Relaxed surfaces of PtRhSbTe3 (P21)

Miller indices refer to the conventional cell with roughly a = 6.5 Å, b = 6.5 Å, c = 6.5 Å, beta = 90.1°. A slab's termination, or an adsorbate's site, needn't be the most stable one. Unless it was free, the lattice is the bulk crystal's, which may come from another functional.

A (001) slab (4 Pt, 4 Rh, 4 Sb and 12 Te atoms), relaxed in r2SCAN:
24
Lattice="6.527 0 0 0 6.5593 0 0 0 25.8598" pbc="T T F"
Te 0.821 4.305 7.138
Te 2.263 0.968 7.192
Pt 6.419 0.066 8.144
Rh 3.063 3.319 8.173
Te 5.556 2.527 8.593
Sb 3.942 5.773 8.73
Sb 2.403 2.336 10.454
Te 0.849 5.637 10.522
Pt 6.507 3.173 11.286
Rh 3.208 6.491 11.273
Te 5.627 0.743 12.071
Te 4.015 4.045 12.11
Te 2.448 0.766 13.75
Te 0.836 4.023 13.789
Rh 3.255 3.211 14.586
Pt 6.483 6.453 14.573
Te 5.614 2.357 15.338
Sb 4.06 5.616 15.405
Sb 2.521 2.493 17.129
Te 0.907 5.806 17.267
Rh 3.4 0.039 17.687
Pt 0.044 3.345 17.716
Te 5.641 1.025 18.721
Te 4.199 4.248 18.668

A (001) slab with OH added as an adsorbate (1 H, 1 O, 4 Pt, 4 Rh, 4 Sb and 12 Te atoms), relaxed in r2SCAN with the first 12 atoms held:
26
Lattice="6.527 0 0 0 6.5593 0 0 0 25.8598" pbc="T T F"
Te 2.263 0.968 5.942
Te 0.821 4.305 5.888
Pt 6.419 0.066 6.894
Rh 3.063 3.319 6.923
Te 5.556 2.527 7.343
Sb 3.942 5.773 7.48
Sb 2.403 2.336 9.204
Te 0.849 5.637 9.272
Pt 6.507 3.173 10.036
Rh 3.208 6.491 10.023
Te 5.627 0.743 10.821
Te 4.015 4.045 10.86
Te 2.448 0.758 12.51
Te 0.842 4.018 12.535
Rh 3.253 3.216 13.342
Pt 6.477 6.441 13.342
Te 5.61 2.347 14.075
Sb 4.042 5.629 14.19
Sb 2.517 2.469 15.859
Te 0.864 5.745 15.956
Pt 0.02 3.286 16.47
Rh 3.358 6.554 16.505
Te 5.723 0.934 17.463
Te 4.173 4.155 17.472
O 2.753 0.723 18.35
H 2.639 6.544 18.959

A (001) slab with OH added as an adsorbate (1 H, 1 O, 4 Pt, 4 Rh, 4 Sb and 12 Te atoms), relaxed in r2SCAN with the first 12 atoms held:
26
Lattice="6.527 0 0 0 6.5593 0 0 0 25.8598" pbc="T T F"
Te 2.263 0.968 5.942
Te 0.821 4.305 5.888
Pt 6.419 0.066 6.894
Rh 3.063 3.319 6.923
Te 5.556 2.527 7.343
Sb 3.942 5.773 7.48
Sb 2.403 2.336 9.204
Te 0.849 5.637 9.272
Pt 6.507 3.173 10.036
Rh 3.208 6.491 10.023
Te 5.627 0.743 10.821
Te 4.015 4.045 10.86
Te 2.434 0.811 12.478
Te 0.871 4.1 12.493
Rh 3.242 3.254 13.349
Pt 6.486 6.506 13.4
Te 5.633 2.465 14.12
Sb 4.023 5.661 14.146
Sb 2.472 2.46 15.797
Te 0.804 5.803 15.912
Rh 3.26 6.557 16.419
Pt 6.48 3.251 16.459
Te 5.475 0.946 17.448
Te 3.989 4.207 17.448
O 0.764 3.788 18.277
H 0.615 3.071 18.905

A (001) slab with O2H added as an adsorbate (1 H, 2 O, 4 Pt, 4 Rh, 4 Sb and 12 Te atoms), relaxed in r2SCAN with the first 12 atoms held:
27
Lattice="6.527 0 0 0 6.5593 0 0 0 25.8598" pbc="T T F"
Te 2.263 0.968 5.942
Te 0.821 4.305 5.888
Pt 6.419 0.066 6.894
Rh 3.063 3.319 6.923
Te 5.556 2.527 7.343
Sb 3.942 5.773 7.48
Sb 2.403 2.336 9.204
Te 0.849 5.637 9.272
Pt 6.507 3.173 10.036
Rh 3.208 6.491 10.023
Te 5.627 0.743 10.821
Te 4.015 4.045 10.86
Te 2.45 0.762 12.511
Te 0.844 4.022 12.53
Rh 3.255 3.221 13.344
Pt 6.476 6.448 13.328
Te 5.61 2.354 14.076
Sb 4.048 5.64 14.19
Sb 2.516 2.48 15.866
Te 0.852 5.738 15.922
Rh 3.341 0.02 16.522
Pt 0.009 3.275 16.481
Te 5.738 0.92 17.465
Te 4.172 4.162 17.49
O 2.493 0.515 18.34
O 3.415 1.054 19.297
H 3.124 1.979 19.355

A (001) slab with O2H added as an adsorbate (1 H, 2 O, 4 Pt, 4 Rh, 4 Sb and 12 Te atoms), relaxed in r2SCAN with the first 12 atoms held:
27
Lattice="6.527 0 0 0 6.5593 0 0 0 25.8598" pbc="T T F"
Te 2.263 0.968 5.942
Te 0.821 4.305 5.888
Pt 6.419 0.066 6.894
Rh 3.063 3.319 6.923
Te 5.556 2.527 7.343
Sb 3.942 5.773 7.48
Sb 2.403 2.336 9.204
Te 0.849 5.637 9.272
Pt 6.507 3.173 10.036
Rh 3.208 6.491 10.023
Te 5.627 0.743 10.821
Te 4.015 4.045 10.86
Te 2.442 0.789 12.492
Te 0.835 4.029 12.534
Rh 3.247 3.234 13.341
Pt 6.482 6.463 13.327
Te 5.607 2.367 14.1
Sb 4.043 5.643 14.17
Sb 2.51 2.515 15.848
Te 0.893 5.802 15.879
Rh 3.402 0.042 16.439
Pt 0.025 3.34 16.471
Te 4.2 4.272 17.395
Te 5.699 1.02 17.575
O 2.955 0.803 18.588
O 4.102 1.612 18.972
H 3.01 0.07 19.224
